Relaxed structures from a DFT study of the Al adatom on fcc Al(111)

They can include metastable forms and reference structures, such as a clean host or a free molecule. Learned potentials proposed many of the starting structures, and made any amorphous part.

The clean face (Al5), relaxed in r2SCAN with the first 2 atoms held:
5
Lattice="2.8248 0 0 1.4124 2.4464 0 0 0 24" pbc="T T F"
Al 1.412 0.816 6.5
Al 0 0 8.806
Al 2.825 1.631 11.133
Al 1.412 0.816 13.46
Al 0 0 15.805

A slab (Al80), relaxed in r2SCAN with the first 32 atoms held:
80
Lattice="-5.6496 9.7854 0 -11.2992 0 0 0 0 24" pbc="T T F"
Al -9.887 0.816 6.5
Al -7.062 0.816 6.5
Al -4.237 0.816 6.5
Al -1.412 0.816 6.5
Al -11.299 3.262 6.5
Al -8.474 3.262 6.5
Al -5.65 3.262 6.5
Al -2.825 3.262 6.5
Al -12.712 5.708 6.5
Al -9.887 5.708 6.5
Al -7.062 5.708 6.5
Al -4.237 5.708 6.5
Al -14.124 8.155 6.5
Al -11.299 8.155 6.5
Al -8.474 8.155 6.5
Al -5.65 8.155 6.5
Al -8.474 0 8.806
Al -5.65 0 8.806
Al -2.825 0 8.806
Al 0 0 8.806
Al -9.887 2.446 8.806
Al -7.062 2.446 8.806
Al -4.237 2.446 8.806
Al -1.412 2.446 8.806
Al -11.299 4.893 8.806
Al -8.474 4.893 8.806
Al -5.65 4.893 8.806
Al -2.825 4.893 8.806
Al -12.712 7.339 8.806
Al -9.887 7.339 8.806
Al -7.062 7.339 8.806
Al -4.237 7.339 8.806
Al -11.299 1.631 11.124
Al -8.474 1.631 11.124
Al -5.65 1.631 11.124
Al -2.825 1.631 11.124
Al -12.712 4.077 11.124
Al -9.887 4.077 11.124
Al -7.062 4.077 11.124
Al -4.237 4.077 11.124
Al -14.124 6.524 11.124
Al -11.299 6.524 11.124
Al -8.474 6.524 11.124
Al -5.65 6.524 11.124
Al -15.536 8.97 11.124
Al -12.712 8.97 11.124
Al -9.887 8.97 11.124
Al -7.062 8.97 11.124
Al -9.887 0.816 13.442
Al -7.062 0.816 13.442
Al -4.237 0.816 13.442
Al -1.412 0.816 13.442
Al -11.299 3.262 13.442
Al -8.474 3.262 13.442
Al -5.65 3.262 13.442
Al -2.825 3.262 13.442
Al -12.712 5.708 13.442
Al -9.887 5.708 13.442
Al -7.062 5.708 13.442
Al -4.237 5.708 13.442
Al -14.124 8.155 13.442
Al -11.299 8.155 13.442
Al -8.474 8.155 13.442
Al -5.65 8.155 13.442
Al -8.474 0 15.786
Al -5.65 0 15.786
Al -2.825 0 15.786
Al 0 0 15.786
Al -9.887 2.446 15.786
Al -7.062 2.446 15.786
Al -4.237 2.446 15.786
Al -1.412 2.446 15.786
Al -11.299 4.893 15.786
Al -8.474 4.893 15.786
Al -5.65 4.893 15.786
Al -2.825 4.893 15.786
Al -12.712 7.339 15.786
Al -9.887 7.339 15.786
Al -7.062 7.339 15.786
Al -4.237 7.339 15.786

A slab (Al81), relaxed in r2SCAN with the first 32 atoms held:
81
Lattice="-5.6496 9.7854 0 -11.2992 0 0 0 0 24" pbc="T T F"
Al -9.887 0.816 6.5
Al -7.062 0.816 6.5
Al -4.237 0.816 6.5
Al -1.412 0.816 6.5
Al -11.299 3.262 6.5
Al -8.474 3.262 6.5
Al -5.65 3.262 6.5
Al -2.825 3.262 6.5
Al -12.712 5.708 6.5
Al -9.887 5.708 6.5
Al -7.062 5.708 6.5
Al -4.237 5.708 6.5
Al -14.124 8.155 6.5
Al -11.299 8.155 6.5
Al -8.474 8.155 6.5
Al -5.65 8.155 6.5
Al -8.474 0 8.806
Al -5.65 0 8.806
Al -2.825 0 8.806
Al 0 0 8.806
Al -9.887 2.446 8.806
Al -7.062 2.446 8.806
Al -4.237 2.446 8.806
Al -1.412 2.446 8.806
Al -11.299 4.893 8.806
Al -8.474 4.893 8.806
Al -5.65 4.893 8.806
Al -2.825 4.893 8.806
Al -12.712 7.339 8.806
Al -9.887 7.339 8.806
Al -7.062 7.339 8.806
Al -4.237 7.339 8.806
Al -11.301 1.632 11.123
Al -8.473 1.632 11.123
Al -5.652 1.63 11.114
Al -2.822 1.63 11.114
Al -12.71 4.075 11.114
Al -9.887 4.075 11.121
Al -7.064 4.075 11.114
Al -4.237 4.077 11.116
Al -14.125 6.526 11.114
Al -11.303 6.522 11.109
Al -8.471 6.522 11.109
Al -5.649 6.526 11.114
Al -15.537 8.968 11.123
Al -12.713 8.971 11.121
Al -9.887 8.974 11.109
Al -7.06 8.971 11.121
Al -9.887 0.815 13.434
Al -7.06 0.818 13.44
Al -4.237 0.82 13.423
Al -1.415 0.819 13.44
Al -11.303 3.262 13.44
Al -8.471 3.262 13.44
Al -5.647 3.263 13.425
Al -2.827 3.263 13.425
Al -12.715 5.706 13.423
Al -9.887 5.709 13.411
Al -7.058 5.706 13.423
Al -4.237 5.706 13.425
Al -14.126 8.151 13.44
Al -11.299 8.154 13.411
Al -8.475 8.154 13.411
Al -5.648 8.151 13.44
Al -9.886 7.339 15.744
Al -4.237 2.45 15.761
Al -9.886 2.526 15.77
Al -7.043 2.457 15.777
Al -1.431 2.457 15.777
Al -11.306 4.912 15.758
Al -8.468 4.912 15.758
Al -5.646 4.891 15.761
Al -2.828 4.891 15.761
Al -12.698 7.324 15.758
Al -7.075 7.324 15.758
Al -4.237 7.317 15.777
Al -14.055 9.746 15.77
Al -5.718 9.746 15.77
Al -11.279 9.781 15.758
Al -8.494 9.781 15.758
Al -9.886 0.816 17.84

A slab (Al81), relaxed in r2SCAN with the first 32 atoms held:
81
Lattice="-5.6496 9.7854 0 -11.2992 0 0 0 0 24" pbc="T T F"
Al -9.887 0.816 6.5
Al -7.062 0.816 6.5
Al -4.237 0.816 6.5
Al -1.412 0.816 6.5
Al -11.299 3.262 6.5
Al -8.474 3.262 6.5
Al -5.65 3.262 6.5
Al -2.825 3.262 6.5
Al -12.712 5.708 6.5
Al -9.887 5.708 6.5
Al -7.062 5.708 6.5
Al -4.237 5.708 6.5
Al -14.124 8.155 6.5
Al -11.299 8.155 6.5
Al -8.474 8.155 6.5
Al -5.65 8.155 6.5
Al -8.474 0 8.806
Al -5.65 0 8.806
Al -2.825 0 8.806
Al 0 0 8.806
Al -9.887 2.446 8.806
Al -7.062 2.446 8.806
Al -4.237 2.446 8.806
Al -1.412 2.446 8.806
Al -11.299 4.893 8.806
Al -8.474 4.893 8.806
Al -5.65 4.893 8.806
Al -2.825 4.893 8.806
Al -12.712 7.339 8.806
Al -9.887 7.339 8.806
Al -7.062 7.339 8.806
Al -4.237 7.339 8.806
Al -11.298 1.633 11.114
Al -8.475 1.633 11.114
Al -5.653 1.629 11.109
Al -2.821 1.629 11.109
Al -12.71 4.078 11.121
Al -9.887 4.075 11.123
Al -7.064 4.078 11.121
Al -4.237 4.081 11.109
Al -14.121 6.523 11.114
Al -11.301 6.525 11.123
Al -8.473 6.525 11.123
Al -5.652 6.523 11.114
Al -15.536 8.97 11.116
Al -12.71 8.968 11.114
Al -9.887 8.968 11.121
Al -7.064 8.968 11.114
Al -9.886 0.813 13.425
Al -7.065 0.814 13.424
Al -4.237 0.816 13.411
Al -1.408 0.813 13.423
Al -11.298 3.259 13.44
Al -8.476 3.259 13.44
Al -5.649 3.261 13.411
Al -2.825 3.261 13.411
Al -12.714 5.711 13.44
Al -9.887 5.708 13.434
Al -7.06 5.711 13.441
Al -4.237 5.712 13.424
Al -14.125 8.155 13.426
Al -11.303 8.155 13.44
Al -8.471 8.155 13.44
Al -5.647 8.156 13.425
Al -4.237 2.446 15.744
Al -5.656 0.019 15.758
Al -2.818 0.019 15.758
Al -9.887 2.424 15.777
Al -7.048 2.431 15.759
Al -1.426 2.431 15.758
Al -11.367 4.853 15.769
Al -8.407 4.854 15.772
Al -5.63 4.888 15.759
Al -2.845 4.888 15.758
Al -15.536 7.342 15.761
Al -12.729 7.349 15.778
Al -9.886 7.418 15.769
Al -7.042 7.35 15.777
Al -16.945 9.783 15.761
Al -14.126 9.783 15.761
Al -9.893 5.711 17.841

A slab (Al81), relaxed in r2SCAN with the first 32 atoms held:
81
Lattice="-5.6496 9.7854 0 -11.2992 0 0 0 0 24" pbc="T T F"
Al -9.887 0.816 6.5
Al -7.062 0.816 6.5
Al -4.237 0.816 6.5
Al -1.412 0.816 6.5
Al -11.299 3.262 6.5
Al -8.474 3.262 6.5
Al -5.65 3.262 6.5
Al -2.825 3.262 6.5
Al -12.712 5.708 6.5
Al -9.887 5.708 6.5
Al -7.062 5.708 6.5
Al -4.237 5.708 6.5
Al -14.124 8.155 6.5
Al -11.299 8.155 6.5
Al -8.474 8.155 6.5
Al -5.65 8.155 6.5
Al -8.474 0 8.806
Al -5.65 0 8.806
Al -2.825 0 8.806
Al 0 0 8.806
Al -9.887 2.446 8.806
Al -7.062 2.446 8.806
Al -4.237 2.446 8.806
Al -1.412 2.446 8.806
Al -11.299 4.893 8.806
Al -8.474 4.893 8.806
Al -5.65 4.893 8.806
Al -2.825 4.893 8.806
Al -12.712 7.339 8.806
Al -9.887 7.339 8.806
Al -7.062 7.339 8.806
Al -4.237 7.339 8.806
Al -11.299 1.632 11.124
Al -8.474 1.631 11.119
Al -5.65 1.632 11.124
Al -2.825 1.631 11.117
Al -12.708 4.076 11.114
Al -9.887 4.077 11.124
Al -7.061 4.077 11.124
Al -4.24 4.076 11.114
Al -14.124 6.527 11.114
Al -11.3 6.523 11.118
Al -8.474 6.521 11.106
Al -5.649 6.523 11.117
Al -15.536 8.97 11.124
Al -12.712 8.97 11.124
Al -9.889 8.971 11.106
Al -7.06 8.971 11.106
Al -9.894 0.812 13.446
Al -7.055 0.812 13.446
Al -4.235 0.813 13.42
Al -1.415 0.813 13.42
Al -11.3 3.262 13.437
Al -8.474 3.27 13.446
Al -5.648 3.263 13.437
Al -2.825 3.264 13.425
Al -12.714 5.707 13.425
Al -9.886 5.711 13.421
Al -7.063 5.711 13.421
Al -4.235 5.707 13.425
Al -14.124 8.154 13.438
Al -11.296 8.154 13.421
Al -8.474 8.154 13.411
Al -5.653 8.153 13.42
Al -4.216 2.447 15.758
Al -1.433 2.446 15.759
Al -9.943 2.477 15.782
Al -7.005 2.478 15.781
Al -11.31 4.91 15.759
Al -8.474 4.9 15.781
Al -5.638 4.911 15.758
Al -2.824 4.893 15.762
Al -12.702 7.322 15.759
Al -9.883 7.341 15.757
Al -7.067 7.341 15.757
Al -4.247 7.322 15.759
Al -14.125 9.725 15.784
Al -11.291 9.781 15.779
Al -8.475 9.78 15.756
Al -5.659 9.78 15.778
Al -8.472 1.641 17.886

The clean face (Al6), relaxed in r2SCAN with the first 3 atoms held:
6
Lattice="2.8248 0 0 1.4124 2.4464 0 0 0 27" pbc="T T F"
Al 2.825 1.631 6.5
Al 1.412 0.816 8.806
Al 0 0 11.113
Al 2.825 1.631 13.437
Al 1.412 0.816 15.751
Al 0 0 18.081

A slab (Al150), relaxed in r2SCAN with the first 75 atoms held:
150
Lattice="-7.062 12.2318 0 -14.124 0 0 0 0 27" pbc="T T F"
Al -14.124 1.631 6.5
Al -11.299 1.631 6.5
Al -8.474 1.631 6.5
Al -5.65 1.631 6.5
Al -2.825 1.631 6.5
Al -15.536 4.077 6.5
Al -12.712 4.077 6.5
Al -9.887 4.077 6.5
Al -7.062 4.077 6.5
Al -4.237 4.077 6.5
Al -16.949 6.524 6.5
Al -14.124 6.524 6.5
Al -11.299 6.524 6.5
Al -8.474 6.524 6.5
Al -5.65 6.524 6.5
Al -18.361 8.97 6.5
Al -15.536 8.97 6.5
Al -12.712 8.97 6.5
Al -9.887 8.97 6.5
Al -7.062 8.97 6.5
Al -19.774 11.416 6.5
Al -16.949 11.416 6.5
Al -14.124 11.416 6.5
Al -11.299 11.416 6.5
Al -8.474 11.416 6.5
Al -12.712 0.816 8.806
Al -9.887 0.816 8.806
Al -7.062 0.816 8.806
Al -4.237 0.816 8.806
Al -1.412 0.816 8.806
Al -14.124 3.262 8.806
Al -11.299 3.262 8.806
Al -8.474 3.262 8.806
Al -5.65 3.262 8.806
Al -2.825 3.262 8.806
Al -15.536 5.708 8.806
Al -12.712 5.708 8.806
Al -9.887 5.708 8.806
Al -7.062 5.708 8.806
Al -4.237 5.708 8.806
Al -16.949 8.155 8.806
Al -14.124 8.155 8.806
Al -11.299 8.155 8.806
Al -8.474 8.155 8.806
Al -5.65 8.155 8.806
Al -18.361 10.601 8.806
Al -15.536 10.601 8.806
Al -12.712 10.601 8.806
Al -9.887 10.601 8.806
Al -7.062 10.601 8.806
Al -11.299 0 11.113
Al -8.474 0 11.113
Al -5.65 0 11.113
Al -2.825 0 11.113
Al 0 0 11.113
Al -12.712 2.446 11.113
Al -9.887 2.446 11.113
Al -7.062 2.446 11.113
Al -4.237 2.446 11.113
Al -1.412 2.446 11.113
Al -14.124 4.893 11.113
Al -11.299 4.893 11.113
Al -8.474 4.893 11.113
Al -5.65 4.893 11.113
Al -2.825 4.893 11.113
Al -15.536 7.339 11.113
Al -12.712 7.339 11.113
Al -9.887 7.339 11.113
Al -7.062 7.339 11.113
Al -4.237 7.339 11.113
Al -16.949 9.785 11.113
Al -14.124 9.785 11.113
Al -11.299 9.785 11.113
Al -8.474 9.785 11.113
Al -5.65 9.785 11.113
Al -14.124 1.631 13.429
Al -11.299 1.631 13.429
Al -8.474 1.631 13.429
Al -5.65 1.631 13.429
Al -2.825 1.631 13.429
Al -15.536 4.077 13.429
Al -12.712 4.077 13.429
Al -9.887 4.077 13.429
Al -7.062 4.077 13.429
Al -4.237 4.077 13.429
Al -16.949 6.524 13.429
Al -14.124 6.524 13.429
Al -11.299 6.524 13.429
Al -8.474 6.524 13.429
Al -5.65 6.524 13.429
Al -18.361 8.97 13.429
Al -15.536 8.97 13.429
Al -12.712 8.97 13.429
Al -9.887 8.97 13.429
Al -7.062 8.97 13.429
Al -19.774 11.416 13.429
Al -16.949 11.416 13.429
Al -14.124 11.416 13.429
Al -11.299 11.416 13.429
Al -8.474 11.416 13.429
Al -12.712 0.816 15.766
Al -9.887 0.816 15.766
Al -7.062 0.816 15.766
Al -4.237 0.816 15.766
Al -1.412 0.816 15.766
Al -14.124 3.262 15.766
Al -11.299 3.262 15.766
Al -8.474 3.262 15.766
Al -5.65 3.262 15.766
Al -2.825 3.262 15.766
Al -15.536 5.708 15.766
Al -12.712 5.708 15.766
Al -9.887 5.708 15.766
Al -7.062 5.708 15.766
Al -4.237 5.708 15.766
Al -16.949 8.155 15.766
Al -14.124 8.155 15.766
Al -11.299 8.155 15.766
Al -8.474 8.155 15.766
Al -5.65 8.155 15.766
Al -18.361 10.601 15.766
Al -15.536 10.601 15.766
Al -12.712 10.601 15.766
Al -9.887 10.601 15.766
Al -7.062 10.601 15.766
Al -11.299 0 18.082
Al -8.474 0 18.082
Al -5.65 0 18.082
Al -2.825 0 18.082
Al 0 0 18.082
Al -12.712 2.446 18.082
Al -9.887 2.446 18.082
Al -7.062 2.446 18.082
Al -4.237 2.446 18.082
Al -1.412 2.446 18.082
Al -14.124 4.893 18.082
Al -11.299 4.893 18.082
Al -8.474 4.893 18.082
Al -5.65 4.893 18.082
Al -2.825 4.893 18.082
Al -15.536 7.339 18.082
Al -12.712 7.339 18.082
Al -9.887 7.339 18.082
Al -7.062 7.339 18.082
Al -4.237 7.339 18.082
Al -16.949 9.785 18.082
Al -14.124 9.785 18.082
Al -11.299 9.785 18.082
Al -8.474 9.785 18.082
Al -5.65 9.785 18.082

A slab (Al151), relaxed in r2SCAN with the first 75 atoms held:
151
Lattice="-7.062 12.2318 0 -14.124 0 0 0 0 27" pbc="T T F"
Al -14.124 1.631 6.5
Al -11.299 1.631 6.5
Al -8.474 1.631 6.5
Al -5.65 1.631 6.5
Al -2.825 1.631 6.5
Al -15.536 4.077 6.5
Al -12.712 4.077 6.5
Al -9.887 4.077 6.5
Al -7.062 4.077 6.5
Al -4.237 4.077 6.5
Al -16.949 6.524 6.5
Al -14.124 6.524 6.5
Al -11.299 6.524 6.5
Al -8.474 6.524 6.5
Al -5.65 6.524 6.5
Al -18.361 8.97 6.5
Al -15.536 8.97 6.5
Al -12.712 8.97 6.5
Al -9.887 8.97 6.5
Al -7.062 8.97 6.5
Al -19.774 11.416 6.5
Al -16.949 11.416 6.5
Al -14.124 11.416 6.5
Al -11.299 11.416 6.5
Al -8.474 11.416 6.5
Al -12.712 0.816 8.806
Al -9.887 0.816 8.806
Al -7.062 0.816 8.806
Al -4.237 0.816 8.806
Al -1.412 0.816 8.806
Al -14.124 3.262 8.806
Al -11.299 3.262 8.806
Al -8.474 3.262 8.806
Al -5.65 3.262 8.806
Al -2.825 3.262 8.806
Al -15.536 5.708 8.806
Al -12.712 5.708 8.806
Al -9.887 5.708 8.806
Al -7.062 5.708 8.806
Al -4.237 5.708 8.806
Al -16.949 8.155 8.806
Al -14.124 8.155 8.806
Al -11.299 8.155 8.806
Al -8.474 8.155 8.806
Al -5.65 8.155 8.806
Al -18.361 10.601 8.806
Al -15.536 10.601 8.806
Al -12.712 10.601 8.806
Al -9.887 10.601 8.806
Al -7.062 10.601 8.806
Al -11.299 0 11.113
Al -8.474 0 11.113
Al -5.65 0 11.113
Al -2.825 0 11.113
Al 0 0 11.113
Al -12.712 2.446 11.113
Al -9.887 2.446 11.113
Al -7.062 2.446 11.113
Al -4.237 2.446 11.113
Al -1.412 2.446 11.113
Al -14.124 4.893 11.113
Al -11.299 4.893 11.113
Al -8.474 4.893 11.113
Al -5.65 4.893 11.113
Al -2.825 4.893 11.113
Al -15.536 7.339 11.113
Al -12.712 7.339 11.113
Al -9.887 7.339 11.113
Al -7.062 7.339 11.113
Al -4.237 7.339 11.113
Al -16.949 9.785 11.113
Al -14.124 9.785 11.113
Al -11.299 9.785 11.113
Al -8.474 9.785 11.113
Al -5.65 9.785 11.113
Al -14.12 1.629 13.444
Al -11.303 1.629 13.444
Al -8.477 1.628 13.43
Al -5.649 1.629 13.424
Al -2.821 1.628 13.431
Al -15.532 4.076 13.43
Al -12.712 4.071 13.439
Al -9.891 4.076 13.43
Al -7.062 4.077 13.423
Al -4.237 4.077 13.423
Al -16.947 6.525 13.425
Al -14.123 6.524 13.434
Al -11.301 6.524 13.434
Al -8.476 6.525 13.424
Al -5.65 6.524 13.423
Al -18.36 8.974 13.43
Al -15.535 8.971 13.434
Al -12.711 8.97 13.43
Al -9.888 8.971 13.434
Al -7.063 8.974 13.43
Al -19.774 11.421 13.444
Al -16.954 11.419 13.439
Al -14.124 11.415 13.434
Al -11.299 11.415 13.434
Al -8.469 11.42 13.438
Al -12.712 0.815 15.815
Al -9.897 0.816 15.794
Al -7.064 0.817 15.764
Al -4.235 0.817 15.764
Al -1.403 0.816 15.794
Al -14.12 3.253 15.794
Al -11.304 3.253 15.794
Al -8.474 3.262 15.763
Al -5.649 3.263 15.758
Al -2.824 3.262 15.763
Al -15.536 5.705 15.764
Al -12.711 5.709 15.761
Al -9.886 5.705 15.764
Al -7.061 5.708 15.758
Al -4.237 5.708 15.759
Al -16.951 8.156 15.764
Al -14.124 8.155 15.759
Al -11.298 8.155 15.759
Al -8.472 8.156 15.764
Al -5.649 8.155 15.763
Al -18.366 10.609 15.794
Al -15.535 10.601 15.761
Al -12.711 10.602 15.759
Al -9.887 10.601 15.761
Al -7.056 10.609 15.794
Al -5.649 0.001 18.08
Al -12.71 2.521 18.144
Al -9.863 2.46 18.1
Al -7.054 2.451 18.076
Al -4.243 2.451 18.075
Al -1.434 2.459 18.1
Al -14.133 4.915 18.081
Al -11.289 4.915 18.081
Al -8.466 4.897 18.075
Al -5.649 4.893 18.076
Al -2.831 4.896 18.075
Al -15.537 7.339 18.08
Al -12.711 7.346 18.077
Al -9.886 7.339 18.08
Al -7.061 7.332 18.075
Al -4.237 7.332 18.075
Al -16.934 9.767 18.081
Al -14.118 9.782 18.077
Al -11.304 9.782 18.077
Al -8.489 9.765 18.081
Al -5.649 9.761 18.099
Al -18.295 12.196 18.144
Al -15.511 12.229 18.081
Al -9.912 12.229 18.081
Al -7.128 12.194 18.144
Al -12.711 0.815 20.201

A slab (Al151), relaxed in r2SCAN with the first 75 atoms held:
151
Lattice="-7.062 12.2318 0 -14.124 0 0 0 0 27" pbc="T T F"
Al -14.124 1.631 6.5
Al -11.299 1.631 6.5
Al -8.474 1.631 6.5
Al -5.65 1.631 6.5
Al -2.825 1.631 6.5
Al -15.536 4.077 6.5
Al -12.712 4.077 6.5
Al -9.887 4.077 6.5
Al -7.062 4.077 6.5
Al -4.237 4.077 6.5
Al -16.949 6.524 6.5
Al -14.124 6.524 6.5
Al -11.299 6.524 6.5
Al -8.474 6.524 6.5
Al -5.65 6.524 6.5
Al -18.361 8.97 6.5
Al -15.536 8.97 6.5
Al -12.712 8.97 6.5
Al -9.887 8.97 6.5
Al -7.062 8.97 6.5
Al -19.774 11.416 6.5
Al -16.949 11.416 6.5
Al -14.124 11.416 6.5
Al -11.299 11.416 6.5
Al -8.474 11.416 6.5
Al -12.712 0.816 8.806
Al -9.887 0.816 8.806
Al -7.062 0.816 8.806
Al -4.237 0.816 8.806
Al -1.412 0.816 8.806
Al -14.124 3.262 8.806
Al -11.299 3.262 8.806
Al -8.474 3.262 8.806
Al -5.65 3.262 8.806
Al -2.825 3.262 8.806
Al -15.536 5.708 8.806
Al -12.712 5.708 8.806
Al -9.887 5.708 8.806
Al -7.062 5.708 8.806
Al -4.237 5.708 8.806
Al -16.949 8.155 8.806
Al -14.124 8.155 8.806
Al -11.299 8.155 8.806
Al -8.474 8.155 8.806
Al -5.65 8.155 8.806
Al -18.361 10.601 8.806
Al -15.536 10.601 8.806
Al -12.712 10.601 8.806
Al -9.887 10.601 8.806
Al -7.062 10.601 8.806
Al -11.299 0 11.113
Al -8.474 0 11.113
Al -5.65 0 11.113
Al -2.825 0 11.113
Al 0 0 11.113
Al -12.712 2.446 11.113
Al -9.887 2.446 11.113
Al -7.062 2.446 11.113
Al -4.237 2.446 11.113
Al -1.412 2.446 11.113
Al -14.124 4.893 11.113
Al -11.299 4.893 11.113
Al -8.474 4.893 11.113
Al -5.65 4.893 11.113
Al -2.825 4.893 11.113
Al -15.536 7.339 11.113
Al -12.712 7.339 11.113
Al -9.887 7.339 11.113
Al -7.062 7.339 11.113
Al -4.237 7.339 11.113
Al -16.949 9.785 11.113
Al -14.124 9.785 11.113
Al -11.299 9.785 11.113
Al -8.474 9.785 11.113
Al -5.65 9.785 11.113
Al -14.121 1.628 13.431
Al -11.295 1.629 13.444
Al -8.478 1.629 13.444
Al -5.653 1.628 13.43
Al -2.824 1.629 13.425
Al -15.536 4.077 13.423
Al -12.707 4.076 13.431
Al -9.886 4.07 13.439
Al -7.066 4.076 13.431
Al -4.237 4.077 13.424
Al -16.949 6.524 13.424
Al -14.122 6.524 13.425
Al -11.297 6.524 13.434
Al -8.476 6.524 13.434
Al -5.651 6.525 13.425
Al -18.362 8.974 13.431
Al -15.535 8.974 13.43
Al -12.71 8.971 13.434
Al -9.886 8.97 13.43
Al -7.063 8.971 13.434
Al -19.768 11.419 13.439
Al -16.949 11.421 13.444
Al -14.13 11.419 13.439
Al -11.299 11.415 13.434
Al -8.474 11.415 13.434
Al -12.701 0.816 15.793
Al -9.887 0.815 15.815
Al -7.071 0.816 15.794
Al -4.239 0.817 15.764
Al -1.41 0.817 15.764
Al -14.124 3.262 15.764
Al -11.294 3.253 15.794
Al -8.479 3.253 15.795
Al -5.65 3.261 15.764
Al -2.825 3.263 15.759
Al -15.537 5.708 15.759
Al -12.711 5.705 15.764
Al -9.886 5.708 15.761
Al -7.062 5.705 15.764
Al -4.236 5.708 15.759
Al -16.949 8.155 15.764
Al -14.126 8.156 15.764
Al -11.299 8.154 15.759
Al -8.474 8.154 15.759
Al -5.647 8.156 15.764
Al -18.355 10.609 15.795
Al -15.541 10.609 15.794
Al -12.71 10.6 15.761
Al -9.886 10.601 15.759
Al -7.062 10.601 15.761
Al -2.824 0.001 18.08
Al -12.735 2.46 18.099
Al -9.886 2.52 18.144
Al -7.04 2.458 18.102
Al -4.231 2.451 18.076
Al -1.419 2.451 18.076
Al -14.131 4.896 18.076
Al -11.309 4.914 18.081
Al -8.464 4.915 18.082
Al -5.643 4.896 18.076
Al -2.825 4.893 18.078
Al -15.537 7.332 18.076
Al -12.712 7.338 18.08
Al -9.886 7.345 18.077
Al -7.061 7.338 18.081
Al -4.237 7.331 18.076
Al -16.948 9.76 18.102
Al -14.108 9.765 18.081
Al -11.293 9.782 18.077
Al -8.479 9.782 18.077
Al -5.664 9.766 18.082
Al -18.425 12.194 18.144
Al -15.47 12.194 18.144
Al -12.686 12.229 18.081
Al -7.086 12.229 18.081
Al -9.884 0.813 20.201

A slab (Al151), relaxed in r2SCAN with the first 75 atoms held:
151
Lattice="-7.062 12.2318 0 -14.124 0 0 0 0 27" pbc="T T F"
Al -14.124 1.631 6.5
Al -11.299 1.631 6.5
Al -8.474 1.631 6.5
Al -5.65 1.631 6.5
Al -2.825 1.631 6.5
Al -15.536 4.077 6.5
Al -12.712 4.077 6.5
Al -9.887 4.077 6.5
Al -7.062 4.077 6.5
Al -4.237 4.077 6.5
Al -16.949 6.524 6.5
Al -14.124 6.524 6.5
Al -11.299 6.524 6.5
Al -8.474 6.524 6.5
Al -5.65 6.524 6.5
Al -18.361 8.97 6.5
Al -15.536 8.97 6.5
Al -12.712 8.97 6.5
Al -9.887 8.97 6.5
Al -7.062 8.97 6.5
Al -19.774 11.416 6.5
Al -16.949 11.416 6.5
Al -14.124 11.416 6.5
Al -11.299 11.416 6.5
Al -8.474 11.416 6.5
Al -12.712 0.816 8.806
Al -9.887 0.816 8.806
Al -7.062 0.816 8.806
Al -4.237 0.816 8.806
Al -1.412 0.816 8.806
Al -14.124 3.262 8.806
Al -11.299 3.262 8.806
Al -8.474 3.262 8.806
Al -5.65 3.262 8.806
Al -2.825 3.262 8.806
Al -15.536 5.708 8.806
Al -12.712 5.708 8.806
Al -9.887 5.708 8.806
Al -7.062 5.708 8.806
Al -4.237 5.708 8.806
Al -16.949 8.155 8.806
Al -14.124 8.155 8.806
Al -11.299 8.155 8.806
Al -8.474 8.155 8.806
Al -5.65 8.155 8.806
Al -18.361 10.601 8.806
Al -15.536 10.601 8.806
Al -12.712 10.601 8.806
Al -9.887 10.601 8.806
Al -7.062 10.601 8.806
Al -11.299 0 11.113
Al -8.474 0 11.113
Al -5.65 0 11.113
Al -2.825 0 11.113
Al 0 0 11.113
Al -12.712 2.446 11.113
Al -9.887 2.446 11.113
Al -7.062 2.446 11.113
Al -4.237 2.446 11.113
Al -1.412 2.446 11.113
Al -14.124 4.893 11.113
Al -11.299 4.893 11.113
Al -8.474 4.893 11.113
Al -5.65 4.893 11.113
Al -2.825 4.893 11.113
Al -15.536 7.339 11.113
Al -12.712 7.339 11.113
Al -9.887 7.339 11.113
Al -7.062 7.339 11.113
Al -4.237 7.339 11.113
Al -16.949 9.785 11.113
Al -14.124 9.785 11.113
Al -11.299 9.785 11.113
Al -8.474 9.785 11.113
Al -5.65 9.785 11.113
Al -14.115 1.631 13.443
Al -11.299 1.631 13.434
Al -8.483 1.631 13.444
Al -5.649 1.629 13.435
Al -2.825 1.629 13.435
Al -15.534 4.076 13.43
Al -12.707 4.07 13.443
Al -9.891 4.07 13.444
Al -7.064 4.076 13.43
Al -4.237 4.077 13.422
Al -16.948 6.524 13.423
Al -14.123 6.525 13.435
Al -11.299 6.524 13.429
Al -8.476 6.525 13.435
Al -5.65 6.524 13.422
Al -18.361 8.972 13.43
Al -15.534 8.971 13.435
Al -12.709 8.972 13.427
Al -9.89 8.972 13.427
Al -7.064 8.97 13.435
Al -19.77 11.424 13.443
Al -16.953 11.424 13.444
Al -14.124 11.416 13.429
Al -11.299 11.413 13.427
Al -8.475 11.416 13.429
Al -12.711 0.816 15.813
Al -9.887 0.816 15.812
Al -7.061 0.813 15.767
Al -4.237 0.815 15.76
Al -1.414 0.813 15.766
Al -14.115 3.256 15.787
Al -11.299 3.261 15.812
Al -8.483 3.257 15.787
Al -5.652 3.263 15.763
Al -2.823 3.262 15.763
Al -15.536 5.706 15.763
Al -12.71 5.71 15.767
Al -9.888 5.71 15.766
Al -7.062 5.706 15.763
Al -4.237 5.708 15.76
Al -16.951 8.156 15.763
Al -14.124 8.155 15.76
Al -11.3 8.156 15.761
Al -8.475 8.155 15.759
Al -5.648 8.156 15.763
Al -18.361 10.611 15.787
Al -15.534 10.601 15.767
Al -12.711 10.6 15.761
Al -9.889 10.6 15.761
Al -7.065 10.601 15.766
Al -7.034 2.448 18.078
Al -4.237 2.445 18.076
Al -1.438 2.447 18.078
Al -14.138 4.914 18.078
Al -11.299 4.897 18.112
Al -8.459 4.916 18.078
Al -5.642 4.897 18.076
Al -2.831 4.896 18.077
Al -15.535 7.339 18.076
Al -12.71 7.341 18.078
Al -9.89 7.341 18.078
Al -7.063 7.34 18.076
Al -4.237 7.331 18.077
Al -16.937 9.761 18.078
Al -14.122 9.787 18.079
Al -11.3 9.785 18.08
Al -8.478 9.787 18.078
Al -5.662 9.762 18.078
Al -15.534 12.23 18.113
Al -12.712 12.229 18.079
Al -9.888 12.229 18.078
Al -7.067 12.229 18.111
Al -12.763 2.475 18.159
Al -9.832 2.478 18.157
Al -18.363 12.17 18.157
Al -11.295 1.63 20.233
